Relaxed structures from a DFT study of these cases:
- the reaction C4H9S* → C4H8 + S* + H* at a full inhibitor layer of butanethiol (bound by BuSH + OH* → C4H9S* + H2O; 2.7 per nm²) on amorphous TiO2 with 4.1 OH per nm²
- the reaction C4H9S* + H* → BuSH at a full inhibitor layer of butanethiol (bound by BuSH + OH* → C4H9S* + H2O; 2.7 per nm²) on amorphous TiO2 with 4.1 OH per nm²

They can include metastable forms and reference structures, such as a clean host or a free molecule. Learned potentials proposed many of the starting structures, and made any amorphous part.

A slab (C16H38O71S4Ti36), relaxed in r2SCAN+rVV10 with the first 47 atoms held:
165
Lattice="13 0 0 -6.5 11.2583 0 0 0 32.5" pbc="T T F"
O 7.145 3.862 6
O -3.152 5.491 6.403
O 4.19 3.112 6.476
O 3.922 0.177 6.751
Ti 8.773 4.061 6.781
O -2.293 8.465 6.923
O 9.6 2.466 7.042
Ti 5.65 3.967 7.07
Ti -2.344 6.75 7.476
Ti 3.905 1.723 7.724
O 5.365 5.664 7.66
Ti -2.189 10.043 7.885
O -0.652 6.258 7.987
Ti 9.406 1.253 8.396
O 8.118 4.448 8.43
O 4.618 8.38 8.356
O 4.009 11.092 8.418
O 5.609 2.754 8.466
O 7.615 0.843 8.588
O 2.293 1.978 8.579
O -0.467 9.516 8.633
O -3.709 9.711 8.83
Ti 5.281 6.845 9.042
O 4.681 0.531 9.054
O -3.212 6.684 9.059
O 7.301 7.459 9.077
O 1.489 4.777 9.332
O 6.505 10.214 9.358
Ti 4.756 9.804 9.48
Ti 6.247 1.338 9.596
Ti 8.244 5.801 9.605
Ti 0.101 5.889 9.558
Ti -5.105 9.102 9.731
O 9.809 2.031 9.945
O 3.756 6.204 9.909
Ti 1.299 1.832 10.098
Ti 0.307 9.35 10.187
O 2.165 9.78 10.227
O -0.526 1.768 10.281
O 6.402 5.481 10.282
O 0.693 7.411 10.531
Ti 2.87 4.807 10.566
O -1.097 5.112 10.661
O 4.293 3.589 10.766
O 5.373 8.192 10.752
O -0.17 11.157 10.923
O 1.778 0.325 10.963
O 6.792 2.582 11.086
Ti 10.99 1.414 11.198
O 8.911 5.051 11.16
O 1.804 3.087 11.334
O -1.343 8.969 11.333
O 4.387 10.719 11.252
Ti 5.798 4.263 11.448
O -4.424 8.724 11.429
Ti -2.44 4.929 11.837
Ti 2.682 10.121 11.937
O 1.946 5.521 12.101
O 8.819 0.702 12.21
O 10.694 3.04 12.164
O 4.649 5.623 12.311
Ti 1.539 7.313 12.29
O 3.144 8.165 12.333
Ti -2.868 8.56 12.29
Ti 5.096 7.539 12.385
O 0.958 9.347 12.449
O -2.398 6.762 12.505
Ti 2.19 0.089 12.729
Ti 7.487 1.837 12.676
Ti -0.725 10.4 12.678
O -2.687 10.538 12.749
O 6.81 6.956 12.992
O 11.913 1.175 13.073
Ti 1.881 3.403 13.209
O 6.221 3.94 13.348
O 5.557 9.015 13.446
O 6.273 0.759 13.46
O 2.273 1.658 13.553
O -5.516 10.361 13.665
O -2.126 4.751 13.777
Ti -1.456 2.959 13.894
O 0.6 6.957 13.913
O 0.275 3.595 13.963
H 0.331 6.032 14.031
O -3.713 8.19 14.036
Ti 7.35 8.326 14.015
Ti 5.52 10.842 13.995
O 8.316 2.707 14.087
Ti 4.708 5.058 14.133
O -1.008 9.334 14.178
O 3.639 10.508 14.187
O 3.197 4.094 14.255
Ti -2.834 6.442 14.394
O 4.268 6.816 14.5
H 7.227 0.342 14.888
Ti 7.43 4.306 14.988
O 8.622 5.624 14.961
O 10.665 2.438 15.374
Ti -0.256 8.27 15.398
O 7.994 0.364 15.495
O -1.544 6.869 15.506
O 5.918 5.141 15.574
O 1.475 8.903 15.627
O 6.79 7.961 15.672
Ti 8.954 1.991 15.833
H 4.47 2.367 15.769
Ti 2.856 10.015 15.781
H 2.048 1.73 15.934
H -4.761 10.424 15.858
S 12.631 0.316 16.088
Ti 5.069 7.369 16.079
H -2.587 11.231 16.07
H 0.053 4.752 16.357
O 4.114 8.843 16.432
O 7.975 3.316 16.482
C -5.183 11.088 16.611
C 4.601 1.891 16.746
C 2.198 1.064 16.786
H 5.647 1.59 16.842
H 1.802 6.597 16.846
H -3.132 8.548 16.782
C 3.676 0.688 16.868
H 0.108 3.245 17.267
H 2.375 4.267 17.302
C 0.216 4.328 17.352
H 4.4 2.647 17.51
H 8.331 6.715 17.498
S -0.875 9.023 17.506
H -5.295 10.519 17.536
S 9.711 0.427 17.661
H 1.894 1.622 17.678
C -2.621 8.522 17.748
H 3.876 0.161 17.806
H -2.219 6.417 17.838
H 0.842 11.173 17.822
C 1.581 4.731 17.895
S 4.557 6.089 17.939
C 1.763 6.245 17.887
H -0.587 4.697 17.995
H 0.885 6.72 18.343
C -2.775 7.163 18.412
H -3.068 9.301 18.371
C 8.107 0.206 18.544
C 8.759 6.743 18.506
H 7.557 2.285 18.614
H 9.142 4.614 18.636
C 2.993 6.761 18.621
H 3.038 7.85 18.593
H 1.701 4.357 18.919
H 8.19 7.503 19.055
H 7.537 5.086 19.193
C 8.587 5.386 19.175
H 1.759 10.62 19.221
H 5.62 0.825 19.324
C 7.675 1.448 19.307
H -2.325 7.194 19.41
H 2.97 6.446 19.668
H 5.643 3.26 19.909
C 6.354 1.217 20.036
H 8.454 1.74 20.02
H 8.952 5.405 20.205
C 5.823 2.496 20.669
H 6.484 0.441 20.799
H 4.885 2.321 21.198
H 6.539 2.907 21.385

A slab (C12H28O71S3Ti36), relaxed in r2SCAN+rVV10 with the first 47 atoms held:
150
Lattice="13 0 0 -6.5 11.2583 0 0 0 32.5" pbc="T T F"
O 7.145 3.862 6
O -3.152 5.491 6.403
O 4.19 3.112 6.476
O 3.922 0.177 6.751
Ti 8.773 4.061 6.781
O -2.293 8.465 6.923
O 9.6 2.466 7.042
Ti 5.65 3.967 7.07
Ti -2.344 6.75 7.476
Ti 3.905 1.723 7.724
O 5.365 5.664 7.66
Ti -2.189 10.043 7.885
O -0.652 6.258 7.987
Ti 9.406 1.253 8.396
O 8.118 4.448 8.43
O 4.618 8.38 8.356
O 4.009 11.092 8.418
O 5.609 2.754 8.466
O 7.615 0.843 8.588
O 2.293 1.978 8.579
O -0.467 9.516 8.633
O -3.709 9.711 8.83
Ti 5.281 6.845 9.042
O 4.681 0.531 9.054
O -3.212 6.684 9.059
O 7.301 7.459 9.077
O 1.489 4.777 9.332
O 6.505 10.214 9.358
Ti 4.756 9.804 9.48
Ti 6.247 1.338 9.596
Ti 8.244 5.801 9.605
Ti 0.101 5.889 9.558
Ti -5.105 9.102 9.731
O 9.809 2.031 9.945
O 3.756 6.204 9.909
Ti 1.299 1.832 10.098
Ti 0.307 9.35 10.187
O 2.165 9.78 10.227
O -0.526 1.768 10.281
O 6.402 5.481 10.282
O 0.693 7.411 10.531
Ti 2.87 4.807 10.566
O -1.097 5.112 10.661
O 4.293 3.589 10.766
O 5.373 8.192 10.752
O -0.17 11.157 10.923
O 1.778 0.325 10.963
O 6.795 2.58 11.092
Ti 10.989 1.429 11.209
O 8.94 5.09 11.174
O 4.379 10.735 11.247
O 1.8 3.083 11.328
O -1.372 8.985 11.293
Ti 5.795 4.262 11.445
O -4.387 8.744 11.432
Ti -2.42 4.969 11.875
Ti 2.676 10.118 11.939
O 1.973 5.477 12.101
O 8.815 0.725 12.219
O 10.709 3.075 12.171
O 4.654 5.62 12.309
Ti 1.552 7.273 12.278
O 3.144 8.187 12.332
Ti -2.843 8.586 12.332
Ti 5.074 7.542 12.381
O 0.949 9.406 12.434
O -2.367 6.785 12.589
Ti -0.737 10.44 12.623
Ti 2.155 0.082 12.734
Ti 7.496 1.855 12.686
O -2.693 10.575 12.767
O 6.792 6.974 13.005
O 11.822 1.156 13.117
Ti 1.843 3.422 13.202
O 6.218 3.939 13.356
O 6.268 0.762 13.459
O 2.241 1.663 13.523
O 5.504 9.011 13.466
O -5.57 10.364 13.674
O -2.171 4.765 13.85
O 0.663 7 13.813
Ti -1.507 2.969 13.926
O 0.234 3.508 13.963
Ti 7.308 8.332 14.048
O -1.079 9.184 14.016
Ti 5.448 10.824 14.028
O 8.318 2.733 14.106
Ti 4.685 5.033 14.123
O -3.761 8.185 14.069
O 3.546 10.47 14.227
O 3.191 4.058 14.257
Ti -2.848 6.476 14.468
O 4.212 6.793 14.478
H 7.18 0.394 14.857
Ti 7.413 4.331 15.005
O 8.601 5.662 15.003
Ti -0.154 8.047 15.019
O 10.637 2.407 15.426
O 7.927 0.397 15.492
O 5.884 5.147 15.575
O -1.579 7.013 15.633
O 6.694 7.953 15.694
Ti 8.917 2 15.848
H 4.436 2.228 15.827
O 1.196 8.983 15.846
Ti 2.718 9.993 15.804
H 2.037 1.546 15.912
H -4.87 10.239 15.901
H -2.648 11.069 15.898
S 12.578 0.234 16.14
Ti 4.976 7.345 16.058
H -0.031 4.65 16.229
O 3.942 8.783 16.408
O 7.944 3.335 16.497
C -5.247 10.943 16.64
C 4.602 1.647 16.739
H 1.685 6.51 16.718
C 3.661 0.447 16.772
C 2.195 0.878 16.761
H 5.649 1.337 16.759
H -0.119 3.241 17.287
C 0.022 4.324 17.271
H 2.174 4.21 17.394
H 4.435 2.317 17.587
H -5.364 10.405 17.582
S 9.615 0.355 17.673
H 1.961 1.454 17.662
H -2.638 11.084 17.652
H -0.819 4.782 17.798
C 1.589 6.238 17.778
H 0.754 11.051 17.777
C 1.352 4.737 17.888
S 4.378 6.04 17.883
H 0.711 6.772 18.169
C 7.997 0.086 18.522
C 2.815 6.751 18.524
H 2.883 7.837 18.472
H 7.364 2.14 18.607
H 1.384 4.444 18.944
H 1.661 10.497 19.192
H 5.489 0.621 19.34
C 7.524 1.305 19.296
H 2.765 6.458 19.576
C 6.227 1.013 20.047
H 8.301 1.623 19.999
H 5.453 3.036 20.002
C 5.668 2.252 20.732
H 6.401 0.221 20.783
H 4.744 2.026 21.266
H 6.38 2.659 21.452

A slab (C16H38O71S4Ti36), relaxed in r2SCAN+rVV10 with the first 47 atoms held:
165
Lattice="13 0 0 -6.5 11.2583 0 0 0 32.5" pbc="T T F"
O 7.145 3.862 6
O -3.152 5.491 6.403
O 4.19 3.112 6.476
O 3.922 0.177 6.751
Ti 8.773 4.061 6.781
O -2.293 8.465 6.923
O 9.6 2.466 7.042
Ti 5.65 3.967 7.07
Ti -2.344 6.75 7.476
Ti 3.905 1.723 7.724
O 5.365 5.664 7.66
Ti -2.189 10.043 7.885
O -0.652 6.258 7.987
Ti 9.406 1.253 8.396
O 8.118 4.448 8.43
O 4.618 8.38 8.356
O 4.009 11.092 8.418
O 5.609 2.754 8.466
O 7.615 0.843 8.588
O 2.293 1.978 8.579
O -0.467 9.516 8.633
O -3.709 9.711 8.83
Ti 5.281 6.845 9.042
O 4.681 0.531 9.054
O -3.212 6.684 9.059
O 7.301 7.459 9.077
O 1.489 4.777 9.332
O 6.505 10.214 9.358
Ti 4.756 9.804 9.48
Ti 6.247 1.338 9.596
Ti 8.244 5.801 9.605
Ti 0.101 5.889 9.558
Ti -5.105 9.102 9.731
O 9.809 2.031 9.945
O 3.756 6.204 9.909
Ti 1.299 1.832 10.098
Ti 0.307 9.35 10.187
O 2.165 9.78 10.227
O -0.526 1.768 10.281
O 6.402 5.481 10.282
O 0.693 7.411 10.531
Ti 2.87 4.807 10.566
O -1.097 5.112 10.661
O 4.293 3.589 10.766
O 5.373 8.192 10.752
O -0.17 11.157 10.923
O 1.778 0.325 10.963
O 6.788 2.584 11.09
Ti 10.99 1.413 11.197
O 8.909 5.048 11.159
O 4.386 10.719 11.249
O 1.8 3.09 11.331
O -1.341 8.966 11.34
O -4.428 8.726 11.431
Ti 5.796 4.267 11.452
Ti -2.442 4.929 11.835
Ti 2.684 10.122 11.938
O 1.948 5.52 12.102
O 8.817 0.704 12.207
O 10.693 3.039 12.162
O 4.651 5.626 12.312
Ti 1.543 7.313 12.283
O 3.146 8.167 12.332
Ti -2.872 8.556 12.289
Ti 5.099 7.542 12.388
O -2.407 6.759 12.504
O 0.96 9.345 12.45
Ti 2.195 0.09 12.729
Ti 7.484 1.835 12.674
Ti -0.724 10.396 12.683
O -2.684 10.529 12.76
O 6.814 6.962 12.991
O 11.921 1.176 13.067
Ti 1.881 3.412 13.206
O 6.22 3.951 13.359
O 5.562 9.024 13.446
O 6.268 0.76 13.455
O 2.281 1.666 13.54
O -5.509 10.368 13.671
O -2.128 4.751 13.774
Ti -1.452 2.959 13.887
O 0.584 6.945 13.893
O 0.278 3.604 13.97
H 0.338 6.015 14.023
O -3.71 8.189 14.038
Ti 7.353 8.333 14.015
Ti 5.523 10.849 14
O 8.303 2.704 14.095
Ti 4.711 5.063 14.139
O 3.199 4.102 14.249
O -0.984 9.35 14.203
O 3.637 10.52 14.17
Ti -2.842 6.436 14.396
O 4.282 6.83 14.49
H 7.217 0.33 14.89
Ti 7.421 4.299 15.011
O 8.62 5.612 14.977
O 10.661 2.439 15.359
Ti -0.233 8.245 15.387
O 7.985 0.347 15.496
O -1.552 6.871 15.503
H 4.51 2.231 15.572
O 5.909 5.137 15.594
O 1.512 8.857 15.614
O 6.799 7.96 15.671
Ti 8.952 1.982 15.826
Ti 2.85 10.017 15.762
H 2.091 1.7 15.864
H -4.763 10.411 15.876
S 12.648 0.344 16.083
Ti 5.068 7.389 16.072
H -2.564 11.164 16.124
O 4.155 8.889 16.402
O 7.975 3.294 16.499
H -0.234 4.107 16.528
C 4.624 1.883 16.603
C -5.17 11.102 16.612
C 2.228 1.071 16.745
H 1.032 6.262 16.746
H 5.67 1.609 16.757
H 2.125 4.894 16.829
H -3.056 8.639 16.821
C 3.706 0.693 16.852
H 4.399 2.724 17.265
C 1.308 5.392 17.362
C 0.12 4.453 17.5
H 8.288 6.921 17.545
S -0.769 8.965 17.527
S 9.732 0.438 17.642
H 1.923 1.671 17.608
H -5.285 10.561 17.553
H 3.915 0.261 17.836
H -2.283 6.443 17.819
C -2.539 8.568 17.781
H 7.313 0.287 17.894
S 4.46 6.135 17.919
H -0.713 4.943 18.007
H 2.665 7.751 18.004
H 0.388 3.569 18.083
C -2.772 7.211 18.423
H -2.931 9.364 18.42
C 8.74 6.887 18.542
C 8.149 0.405 18.587
H 8.981 4.736 18.584
C 2.947 6.902 18.625
C 1.803 5.9 18.709
H 8.067 1.385 19.064
H 8.238 7.663 19.131
H 1.656 9.582 19.098
H 7.43 5.29 19.211
C 8.496 5.521 19.169
H 0.972 6.397 19.226
H 2.101 5.049 19.332
H -2.298 7.187 19.41
H 3.209 7.276 19.617
C 1.644 10.547 19.617
H -0.48 10.703 19.876
H 8.895 5.478 20.186
H 2.552 10.592 20.226
C 0.409 10.619 20.509
H 0.184 8.49 20.793
H 6.952 0.271 21.117
C 0.284 9.392 21.401
H 1.167 9.272 22.034
H -0.588 9.456 22.053

A slab (C12H30O71S4Ti36), relaxed in r2SCAN+rVV10 with the first 47 atoms held:
153
Lattice="13 0 0 -6.5 11.2583 0 0 0 32.5" pbc="T T F"
O 7.145 3.862 6
O -3.152 5.491 6.403
O 4.19 3.112 6.476
O 3.922 0.177 6.751
Ti 8.773 4.061 6.781
O -2.293 8.465 6.923
O 9.6 2.466 7.042
Ti 5.65 3.967 7.07
Ti -2.344 6.75 7.476
Ti 3.905 1.723 7.724
O 5.365 5.664 7.66
Ti -2.189 10.043 7.885
O -0.652 6.258 7.987
Ti 9.406 1.253 8.396
O 8.118 4.448 8.43
O 4.618 8.38 8.356
O 4.009 11.092 8.418
O 5.609 2.754 8.466
O 7.615 0.843 8.588
O 2.293 1.978 8.579
O -0.467 9.516 8.633
O -3.709 9.711 8.83
Ti 5.281 6.845 9.042
O 4.681 0.531 9.054
O -3.212 6.684 9.059
O 7.301 7.459 9.077
O 1.489 4.777 9.332
O 6.505 10.214 9.358
Ti 4.756 9.804 9.48
Ti 6.247 1.338 9.596
Ti 8.244 5.801 9.605
Ti 0.101 5.889 9.558
Ti -5.105 9.102 9.731
O 9.809 2.031 9.945
O 3.756 6.204 9.909
Ti 1.299 1.832 10.098
Ti 0.307 9.35 10.187
O 2.165 9.78 10.227
O -0.526 1.768 10.281
O 6.402 5.481 10.282
O 0.693 7.411 10.531
Ti 2.87 4.807 10.566
O -1.097 5.112 10.661
O 4.293 3.589 10.766
O 5.373 8.192 10.752
O -0.17 11.157 10.923
O 1.778 0.325 10.963
O 6.809 2.58 11.063
Ti 10.999 1.423 11.219
O 8.927 5.06 11.161
O 4.365 10.733 11.249
O 1.801 3.089 11.339
O -1.397 8.968 11.321
Ti 5.808 4.26 11.441
O -4.454 8.747 11.436
Ti -2.427 4.935 11.851
Ti 2.658 10.093 11.894
O 1.988 5.536 12.101
O 10.702 3.06 12.191
O 8.805 0.639 12.27
O 4.733 5.668 12.333
Ti 1.536 7.313 12.289
O 3.142 8.177 12.308
Ti -2.903 8.573 12.279
O 0.896 9.315 12.33
Ti 5.108 7.605 12.427
O -2.449 6.774 12.529
Ti 2.182 0.082 12.738
Ti 7.477 1.824 12.664
Ti -0.742 10.413 12.68
O -2.694 10.5 12.811
O 6.825 7.081 13.028
O 11.961 1.198 13.11
Ti 1.936 3.396 13.216
O 6.292 3.922 13.317
O 6.2 0.801 13.419
O 2.293 1.648 13.561
O 5.463 9.106 13.555
O -5.487 10.364 13.701
O -2.002 4.834 13.794
O 0.474 6.833 13.827
Ti -1.381 2.967 13.895
H 0.184 5.91 13.923
O 8.378 2.668 14.031
O 0.35 3.636 13.994
Ti 4.797 5.052 14.145
O -3.705 8.18 14.082
Ti 7.331 8.412 14.107
O 3.292 4.075 14.218
Ti 5.507 10.921 14.198
O -0.863 9.427 14.262
Ti -2.832 6.469 14.406
O 4.334 6.798 14.55
O 1.839 8.849 14.702
O 3.796 10.929 14.788
O 8.709 5.601 14.921
H 7.082 0.362 14.961
Ti 7.52 4.204 14.979
Ti 0.166 8.339 15.237
O 10.752 2.502 15.369
O 7.9 0.344 15.487
O 6.016 5.008 15.571
H 4.662 2.425 15.733
O -1.487 7.005 15.683
O 6.752 7.988 15.742
Ti 9.068 1.846 15.785
H -4.532 10.497 15.762
H 4.158 0.024 15.94
Ti 2.625 9.914 15.949
H 2.285 1.766 15.965
Ti 5.018 7.422 16.148
S -0.159 0.275 16.272
O 8.103 3.206 16.43
H -0.264 4.46 16.381
O 3.957 8.794 16.55
H -1.435 6.583 16.551
C -4.913 11.096 16.588
H 5.898 1.658 16.742
C 4.84 1.92 16.687
C 3.951 0.69 16.788
C 2.469 1.063 16.781
H 2.192 4.807 16.786
H 1.344 6.341 16.828
S 0.619 9.129 17.277
C 0.127 4.634 17.385
C 1.454 5.381 17.355
H 4.637 2.644 17.481
H -4.921 10.463 17.478
H 4.192 0.114 17.688
H 2.202 1.58 17.709
S 9.656 0.532 17.753
H 0.235 3.654 17.854
S 4.612 5.982 17.901
H -0.623 5.18 17.971
H 7.263 0.512 18.068
H 2.884 7.6 18.41
C 8.105 0.794 18.702
C 1.98 5.667 18.757
C 3.161 6.628 18.817
H 8.035 1.863 18.915
H 2.242 4.721 19.244
H 1.176 6.117 19.354
H 1.794 10.181 19.733
H 3.484 6.768 19.85
H -0.528 11.024 20.036
C 1.606 11.231 19.98
H 8.924 0.298 20.63
C 6.772 0.09 20.711
H 6.574 1.142 20.943
H 0.404 9.461 21.765
C 0.24 10.518 21.986
H -0.72 10.607 22.498
H 1.02 10.836 22.681
